Relaxed structures from a DFT study of Cl substituting for Sc at the coincidence interface of Al3Sc(111) with Ta-terminated WC-type TaN(0001)

They can include metastable forms and reference structures, such as a clean host or a free molecule. Learned potentials proposed many of the starting structures, and made any amorphous part.

A periodic cell (Al54ClN36Sc17Ta48), relaxed in r2SCAN with the first 36 atoms held:
156
Lattice="8.6688 5.0049 0 -8.6688 5.0049 0 -2.8896 1.6683 25.4146" pbc="T T T"
N -4.333 2.505 21.137
N -1.443 2.498 21.141
N -8.674 5.012 21.141
N -5.771 5.012 21.141
N -2.895 5.012 21.141
N 0.008 5.012 21.141
N 2.885 5.012 21.141
N -7.223 7.51 21.137
N -4.333 7.503 21.141
N -1.443 7.51 21.137
N 1.446 7.503 21.141
N -2.881 10.017 21.141
Ta -5.78 3.341 22.597
Ta -2.886 3.341 22.597
Ta -0.001 3.341 22.597
Ta -10.112 5.842 22.645
Ta -7.223 5.839 22.597
Ta -4.333 5.842 22.645
Ta -1.443 5.839 22.597
Ta 1.446 5.842 22.645
Ta 4.336 5.839 22.597
Ta -5.775 8.346 22.597
Ta -2.89 8.346 22.597
Ta 0.004 8.346 22.597
Al -1.443 2.571 24.921
Al -8.611 4.975 24.921
Al -5.834 4.975 24.921
Al -2.831 4.975 24.921
Al -0.055 4.975 24.921
Al 2.948 4.975 24.921
Al -4.333 7.576 24.921
Al 1.446 7.576 24.921
Al -2.945 9.98 24.921
Sc -4.333 2.505 25.113
Sc -7.223 7.51 25.113
Sc -1.443 7.51 25.113
Al -2.907 1.682 1.988
Al 0.02 1.681 1.993
Al -4.334 4.15 1.989
Sc -7.223 4.172 1.962
Sc -1.444 4.173 1.962
Al 1.446 4.15 1.994
Sc 4.336 4.173 1.962
Al -5.797 6.687 1.993
Al -2.87 6.686 1.989
Al -0.017 6.687 1.988
Al 2.909 6.686 1.989
Al -1.444 9.155 1.989
Sc -4.333 2.504 4.342
Sc -1.443 7.509 4.342
Al -1.443 2.511 4.365
Sc 1.446 2.504 4.358
Al -8.661 5.005 4.366
Al -5.783 5.005 4.366
Al -2.885 5.005 4.362
Al -0.004 5.004 4.367
Al 2.897 5.004 4.366
Al 5.778 5.005 4.362
Al -4.333 7.516 4.365
Al 1.446 7.513 4.361
Sc -1.437 0.841 6.725
Al -5.781 3.341 6.723
Al -2.884 3.341 6.724
Al 0.003 3.338 6.747
Al 2.891 3.338 6.747
Al -7.222 5.843 6.747
Sc -4.338 5.846 6.726
Al -1.443 5.838 6.723
Sc 1.447 5.835 6.726
Al 4.337 5.838 6.723
Al -2.891 8.346 6.723
Al 0.005 8.346 6.723
Al -2.865 1.666 9.074
Al -4.338 4.198 9.075
Sc -1.455 4.182 9.104
Sc 4.349 4.182 9.104
Al -2.909 6.672 9.073
Al 0.018 6.66 9.074
Al 2.878 6.661 9.073
Al -1.436 9.203 9.075
Sc 1.447 9.165 9.104
Al 0.028 1.687 9.167
Al 1.447 4.145 9.169
Al -5.803 6.691 9.169
Sc -4.331 2.507 11.354
Sc -1.442 7.512 11.353
Al -1.484 2.525 11.538
Al -5.77 4.964 11.538
Al -0.034 5.037 11.539
Al 2.929 5.037 11.539
Al -4.29 7.529 11.539
Al -0.005 9.969 11.538
Al -2.846 4.986 11.573
Al 5.741 4.985 11.572
Al 1.447 7.558 11.573
Cl 1.447 2.505 12.187
Ta -4.311 5.83 13.832
Ta 1.447 5.867 13.832
Ta -1.464 10.835 13.832
Ta -5.775 3.343 13.902
Ta -2.886 3.338 13.902
Ta -0.02 3.353 13.91
Ta -7.222 5.818 13.912
Ta -1.439 5.844 13.902
Ta 4.334 5.844 13.902
Ta -2.889 8.343 13.902
Ta 0 8.348 13.902
Ta -5.755 8.358 13.91
N -4.333 2.506 15.361
N -1.443 2.503 15.354
N -8.67 5.01 15.354
N -5.774 5.01 15.354
N -2.89 5.01 15.357
N 0.005 5.012 15.354
N 2.889 5.011 15.353
N -7.222 7.511 15.368
N -4.331 7.507 15.354
N -1.443 7.511 15.361
N 1.447 7.508 15.357
N -2.885 10.015 15.357
Ta -5.777 3.339 16.798
Ta -2.889 3.341 16.798
Ta 0.001 3.341 16.798
Ta -10.111 5.843 16.789
Ta -7.222 5.842 16.799
Ta -4.333 5.843 16.788
Ta -1.444 5.843 16.798
Ta 1.447 5.842 16.788
Ta 4.337 5.843 16.798
Ta -5.777 8.346 16.798
Ta -2.887 8.346 16.798
Ta 0.002 8.344 16.798
N -4.333 2.506 18.25
N -1.443 2.504 18.249
N -8.669 5.01 18.249
N -5.775 5.01 18.249
N -2.891 5.01 18.248
N 0.004 5.01 18.249
N 2.889 5.01 18.249
N -7.222 7.511 18.248
N -4.333 7.508 18.249
N -1.443 7.511 18.25
N 1.447 7.508 18.247
N -2.885 10.015 18.248
Ta -5.778 3.34 19.701
Ta -2.888 3.34 19.701
Ta 0.002 3.34 19.701
Ta -10.112 5.843 19.705
Ta -7.222 5.842 19.701
Ta -4.333 5.843 19.705
Ta -1.443 5.843 19.7
Ta 1.447 5.842 19.705
Ta 4.336 5.842 19.7
Ta -5.777 8.345 19.701
Ta -2.888 8.345 19.701
Ta 0.002 8.345 19.701

A slab (Al54ClN36Sc17Ta48), relaxed in r2SCAN with the first 36 atoms held:
156
Lattice="8.6688 5.0049 0 -8.6688 5.0049 0 0 0 36.1" pbc="T T F"
N -0.005 0.007 13.74
N -4.333 2.506 13.737
N -1.443 2.498 13.74
N 1.446 2.506 13.737
N -5.771 5.012 13.74
N -2.895 5.012 13.74
N 0.008 5.012 13.74
N 2.885 5.012 13.74
N 5.788 5.012 13.74
N -4.333 7.503 13.74
N -1.443 7.511 13.737
N 1.446 7.503 13.74
Ta -1.443 0.837 15.244
Ta 1.446 0.835 15.197
Ta -5.78 3.341 15.197
Ta -2.886 3.341 15.197
Ta -0.001 3.341 15.197
Ta 2.894 3.341 15.197
Ta 5.779 3.341 15.197
Ta -4.333 5.842 15.244
Ta -1.443 5.84 15.197
Ta 1.447 5.842 15.244
Ta 4.336 5.84 15.197
Ta 0.004 8.346 15.197
Al -1.443 2.571 17.52
Al 4.336 2.571 17.52
Al -8.611 4.976 17.52
Al -5.834 4.976 17.52
Al -2.831 4.976 17.52
Al -0.055 4.976 17.52
Al 2.948 4.976 17.52
Al 5.724 4.976 17.52
Al 1.446 7.576 17.52
Sc -4.333 2.506 17.713
Sc 1.446 2.506 17.713
Sc -1.443 7.511 17.713
Cl 1.446 2.508 4.643
Ta -5.776 3.341 6.503
Ta -2.889 3.338 6.503
Ta 5.782 3.338 6.503
Ta -0.047 3.369 6.489
Ta 2.94 3.369 6.489
Ta -7.223 5.786 6.489
Ta -4.311 5.83 6.506
Ta -1.442 5.845 6.503
Ta 4.335 5.844 6.503
Ta 7.204 5.83 6.506
Ta 1.447 5.867 6.505
Ta -0.001 8.346 6.503
N 1.447 2.506 7.936
N -4.333 2.506 7.975
N -1.449 2.508 7.971
N 4.342 2.508 7.971
N -5.777 5.003 7.971
N -2.893 5.011 7.976
N -0.003 5.013 7.971
N 2.896 5.013 7.971
N 5.785 5.011 7.976
N -1.443 7.511 7.975
N 1.446 7.506 7.976
N 0 10.008 7.971
Ta -1.44 0.84 9.398
Ta 1.446 0.839 9.389
Ta -5.779 3.338 9.4
Ta -2.889 3.342 9.4
Ta 0.003 3.34 9.389
Ta 2.89 3.339 9.389
Ta 5.782 3.342 9.4
Ta -4.336 5.845 9.398
Ta -1.445 5.842 9.4
Ta 1.446 5.838 9.398
Ta 4.338 5.842 9.4
Ta 0.003 8.343 9.4
N 1.446 2.506 10.845
N 0.002 0.005 10.851
N -4.333 2.506 10.851
N -1.442 2.506 10.851
N 4.334 2.506 10.851
N -5.779 5.01 10.851
N -2.891 5.01 10.852
N 0.002 5.007 10.851
N 2.89 5.007 10.851
N 5.783 5.01 10.852
N -1.443 7.511 10.851
N 1.446 7.508 10.852
Ta -1.443 0.838 12.308
Ta 1.446 0.838 12.3
Ta -5.778 3.34 12.303
Ta -2.888 3.34 12.303
Ta 0.002 3.34 12.3
Ta 2.891 3.34 12.3
Ta 5.781 3.34 12.303
Ta -4.334 5.843 12.308
Ta -1.444 5.843 12.302
Ta 1.446 5.842 12.308
Ta 4.336 5.842 12.302
Ta 0.002 8.345 12.302
Sc -1.444 0.837 19.963
Al -5.796 3.351 20.003
Al -2.87 3.352 20.004
Al -0.017 3.351 20.005
Al 2.91 3.352 20.002
Al 5.763 3.351 20.003
Al -7.223 5.819 20.001
Sc -4.332 5.843 19.962
Al -1.444 5.819 20.003
Sc 1.446 5.842 19.962
Al 4.336 5.818 20
Al 0.019 8.357 20.002
Al -2.888 1.673 22.371
Al -0.004 1.672 22.372
Al 2.891 1.672 22.369
Sc -7.224 4.176 22.351
Al -4.334 4.18 22.37
Sc -1.445 4.176 22.358
Al 1.444 4.18 22.371
Sc 4.334 4.176 22.352
Al 7.224 4.18 22.368
Al -2.892 6.677 22.371
Al 0.001 6.677 22.371
Al 2.886 6.678 22.369
Al 0.001 0.012 24.721
Al -1.447 2.513 24.736
Sc 1.437 2.514 24.749
Al 4.337 2.509 24.723
Al -5.777 5.008 24.72
Al -2.889 5.011 24.736
Al -0.004 5.01 24.736
Al 2.885 5.007 24.723
Al 5.775 5.016 24.722
Al 1.438 7.515 24.722
Sc -4.331 2.514 24.75
Sc -1.447 7.508 24.752
Sc 7.22 5.836 27.05
Sc -4.35 5.856 27.049
Sc 1.451 5.857 27.05
Al 1.435 0.877 27.119
Al -5.756 3.338 27.121
Al 2.855 3.337 27.124
Al 4.334 5.882 27.121
Al -2.873 8.334 27.123
Al -0.027 8.333 27.121
Al -2.869 3.361 27.242
Al -0.03 3.361 27.237
Al -1.448 5.821 27.242
Sc -7.232 4.188 29.41
Sc 4.327 4.187 29.413
Al 0.082 1.69 29.475
Al -4.383 4.109 29.477
Al 1.477 4.109 29.478
Al 5.682 6.69 29.479
Al -2.853 6.763 29.482
Al -0.049 6.764 29.48
Al 2.893 1.679 29.583
Al 7.218 4.2 29.584
Al 2.87 6.685 29.585

A slab (Al54ClN36Sc17Ta48), relaxed in r2SCAN with the first 36 atoms held:
156
Lattice="8.6688 5.0049 0 -8.6688 5.0049 0 0 0 36.1" pbc="T T F"
N -0.005 0.007 13.74
N -4.333 2.506 13.737
N -1.443 2.498 13.74
N 1.446 2.506 13.737
N -5.771 5.012 13.74
N -2.895 5.012 13.74
N 0.008 5.012 13.74
N 2.885 5.012 13.74
N 5.788 5.012 13.74
N -4.333 7.503 13.74
N -1.443 7.511 13.737
N 1.446 7.503 13.74
Ta -1.443 0.837 15.244
Ta 1.446 0.835 15.197
Ta -5.78 3.341 15.197
Ta -2.886 3.341 15.197
Ta -0.001 3.341 15.197
Ta 2.894 3.341 15.197
Ta 5.779 3.341 15.197
Ta -4.333 5.842 15.244
Ta -1.443 5.84 15.197
Ta 1.447 5.842 15.244
Ta 4.336 5.84 15.197
Ta 0.004 8.346 15.197
Al -1.443 2.571 17.52
Al 4.336 2.571 17.52
Al -8.611 4.976 17.52
Al -5.834 4.976 17.52
Al -2.831 4.976 17.52
Al -0.055 4.976 17.52
Al 2.948 4.976 17.52
Al 5.724 4.976 17.52
Al 1.446 7.576 17.52
Sc -4.333 2.506 17.713
Sc 1.446 2.506 17.713
Sc -1.443 7.511 17.713
Ta -1.444 0.838 6.499
Ta 1.446 0.838 6.499
Ta -5.778 3.34 6.499
Ta -2.888 3.34 6.499
Ta 0.001 3.34 6.499
Ta 2.891 3.34 6.499
Ta 5.78 3.34 6.499
Ta -4.333 5.843 6.499
Ta -1.444 5.843 6.499
Ta 1.446 5.843 6.499
Ta 4.336 5.843 6.499
Ta 0.001 8.345 6.499
N 0.001 0.004 7.973
N -4.333 2.506 7.973
N -1.443 2.506 7.973
N 1.446 2.506 7.973
N 4.336 2.506 7.973
N -5.778 5.009 7.973
N -2.888 5.009 7.973
N 0.001 5.009 7.973
N 2.891 5.009 7.973
N 5.781 5.009 7.973
N -1.443 7.511 7.973
N 1.446 7.511 7.973
Ta -1.443 0.838 9.396
Ta 1.446 0.838 9.396
Ta -5.778 3.34 9.396
Ta -2.888 3.34 9.396
Ta 0.001 3.34 9.396
Ta 2.891 3.34 9.396
Ta 5.781 3.34 9.396
Ta -4.333 5.843 9.397
Ta -1.443 5.843 9.396
Ta 1.446 5.843 9.397
Ta 4.336 5.843 9.396
Ta 0.001 8.345 9.396
N 0 0.004 10.852
N -4.333 2.506 10.851
N -1.443 2.505 10.851
N 1.446 2.506 10.851
N 4.336 2.505 10.852
N -5.777 5.009 10.852
N -2.889 5.009 10.852
N 0.002 5.009 10.851
N 2.89 5.009 10.852
N 5.782 5.009 10.852
N -1.443 7.511 10.851
N 1.446 7.51 10.852
Ta -1.443 0.838 12.307
Ta 1.446 0.838 12.302
Ta -5.778 3.34 12.302
Ta -2.888 3.34 12.302
Ta 0.002 3.34 12.302
Ta 2.891 3.34 12.302
Ta 5.781 3.34 12.302
Ta -4.333 5.843 12.307
Ta -1.443 5.843 12.301
Ta 1.446 5.842 12.307
Ta 4.336 5.843 12.302
Ta 0.001 8.345 12.302
Sc -1.444 0.838 19.965
Al -5.794 3.351 20.002
Al -2.868 3.353 20.005
Al -0.018 3.352 20.006
Al 2.909 3.352 20
Al 5.762 3.351 20
Al -7.223 5.821 20.001
Sc -4.334 5.843 19.963
Al -1.444 5.82 20.005
Sc 1.448 5.843 19.964
Al 4.337 5.821 20
Al 0.021 8.357 19.999
Sc -7.225 4.175 22.348
Sc 4.335 4.175 22.349
Al -2.886 1.673 22.373
Al -0.005 1.673 22.375
Al 2.889 1.672 22.37
Al -4.334 4.179 22.369
Sc -1.445 4.177 22.366
Al 1.444 4.179 22.369
Al 7.225 4.181 22.363
Al -2.893 6.675 22.367
Al 0.004 6.676 22.368
Al 2.889 6.678 22.371
Al -0.005 0.012 24.717
Al 4.333 2.512 24.718
Al -5.782 5.008 24.718
Al -2.893 5.02 24.739
Al 0.003 5.02 24.738
Al 2.891 5.007 24.721
Al 5.783 5.017 24.718
Sc -1.446 7.51 24.728
Al 1.444 7.518 24.717
Sc -4.32 2.516 24.752
Al -1.446 2.517 24.755
Sc 1.427 2.517 24.751
Al 1.43 0.852 27.077
Al -5.761 3.342 27.095
Al 2.863 3.34 27.099
Sc 7.221 5.827 27.079
Sc -4.366 5.862 27.052
Sc 1.471 5.863 27.054
Al 4.343 5.856 27.077
Al -2.868 8.32 27.101
Al -0.029 8.32 27.099
Al -1.448 5.823 27.203
Al -2.866 3.361 27.276
Al -0.029 3.36 27.274
Al 1.545 4.15 29.424
Al -4.446 4.152 29.419
Sc 4.351 4.181 29.384
Sc 1.418 9.186 29.38
Al 0.079 1.685 29.518
Al -2.852 6.736 29.459
Al -0.046 6.738 29.454
Al 5.688 6.687 29.52
Al -1.447 9.141 29.513
Al 2.85 1.686 29.586
Al 2.918 6.691 29.588
Cl -1.453 2.533 31.11
